Relaxed surfaces of Sb2ZnSn (Pmma)

Miller indices refer to the conventional cell with roughly a = 4.5 Å, b = 4.4 Å, c = 12.6 Å. A slab's termination, or an adsorbate's site, needn't be the most stable one. Unless it was free, the lattice is the bulk crystal's, which may come from another functional.

A (001) slab (8 Sb, 4 Sn and 4 Zn atoms), relaxed in r2SCAN+rVV10 with the first 6 atoms held:
16
Lattice="6.3451 0 0 0.0615 6.3448 0 0 0 26.6498" pbc="T T F"
Sn 2.402 2.379 11.909
Sn 5.606 5.552 11.909
Sb 3.973 0.793 13.65
Sb 0.832 3.965 13.65
Zn 5.575 2.379 15.016
Zn 2.433 5.552 15.016
Zn 3.973 0.793 8.379
Sb 5.768 2.571 8.444
Sb 2.24 5.36 8.444
Sn 0.801 0.793 10.236
Sn 4.004 3.965 10.236
Sb 0.801 0.793 16.398
Sb 4.004 3.965 16.398
Sb 2.611 2.169 18.222
Sb 5.398 5.762 18.222
Zn 0.832 3.965 18.303

A (001) slab (4 Sb, 2 Sn and 2 Zn atoms), relaxed in r2SCAN+rVV10:
8
Lattice="4.4648 0 0 0 4.5083 0 0 0 24.9873" pbc="T T F"
Sn 0 3.381 7.038
Sb 2.232 3.381 8.843
Zn 2.232 1.127 10.2
Sb 0 1.127 11.609
Sb 0 3.381 13.379
Zn 2.232 3.381 14.787
Sb 2.232 1.127 16.145
Sn 0 1.127 17.949

A (011) slab (12 Sb, 6 Sn and 6 Zn atoms), relaxed in r2SCAN+rVV10:
24
Lattice="4.5083 0 0 0 13.1509 0 0 0 26.3145" pbc="T T F"
Sn 1.127 6.871 7.432
Sb 3.381 4.83 8.177
Sb 3.381 12.364 8.234
Zn 1.127 3.203 8.374
Sb 1.127 0.708 9.294
Sb 1.127 8.81 9.639
Zn 3.381 10.315 9.996
Sn 3.381 5.125 10.99
Sn 1.127 6.713 11.516
Zn 1.127 1.236 11.877
Sb 3.381 2.554 12.136
Sb 3.381 10.839 12.698
Sb 1.127 12.431 13.616
Sb 1.127 7.565 14.179
Zn 3.381 8.884 14.437
Sn 3.381 3.406 14.798
Sn 1.127 4.995 15.325
Zn 1.127 12.955 16.318
Sb 3.381 1.309 16.676
Sb 3.381 9.412 17.021
Zn 3.381 6.916 17.941
Sb 1.127 5.289 18.137
Sb 1.127 10.906 18.08
Sn 3.381 3.248 18.882

A (102) slab (12 Sb, 6 Sn and 6 Zn atoms), relaxed in r2SCAN+rVV10:
24
Lattice="4.4648 0 0 0 15.3072 0 0 0 22.7754" pbc="T T F"
Sn 0 2.38 6.901
Sb 2.232 6.485 7.026
Sb 0 10.022 7.244
Sn 0 5.084 8.019
Zn 2.232 13.988 8.049
Zn 2.232 8.904 8.137
Sb 0 12.61 8.219
Sb 2.232 1.257 8.31
Sb 2.232 9.026 10.792
Zn 2.232 1.219 10.943
Sn 0 4.981 10.898
Sb 0 12.6 11.069
Sb 0 0.052 11.706
Zn 2.232 11.433 11.832
Sn 0 7.671 11.878
Sb 2.232 3.626 11.983
Sb 2.232 11.394 14.466
Sb 0 0.042 14.556
Zn 2.232 3.748 14.638
Zn 2.232 13.971 14.726
Sn 0 7.567 14.756
Sb 0 2.63 15.532
Sb 2.232 6.167 15.749
Sn 0 10.272 15.875

A (101) slab (12 Sb, 6 Sn and 6 Zn atoms), relaxed in r2SCAN+rVV10 with the first 8 atoms held:
24
Lattice="4.4648 0 0 0 13.1658 0 0 0 26.398" pbc="T T F"
Sb 0 11.172 11.376
Zn 2.232 9.897 11.841
Zn 2.232 1.725 12.42
Sb 0 0.45 12.884
Sn 0 5.416 13.474
Sb 2.232 3.78 14.07
Sb 2.232 9.386 14.426
Sn 0 7.75 15.022
Sb 0 9.847 6.952
Zn 2.232 8.986 8.028
Sb 0 12.045 8.647
Sn 0 3.921 8.705
Zn 2.232 0.211 8.904
Sb 2.232 2.565 9.919
Sb 2.232 7.754 10.33
Sn 0 6.042 10.661
Sb 0 12.823 15.6
Zn 2.232 11.453 16.071
Zn 2.232 3.288 16.701
Sb 0 1.95 17.145
Sn 0 6.74 17.701
Sb 2.232 5.237 18.532
Sn 0 9.426 18.64
Sb 2.232 11.126 18.748
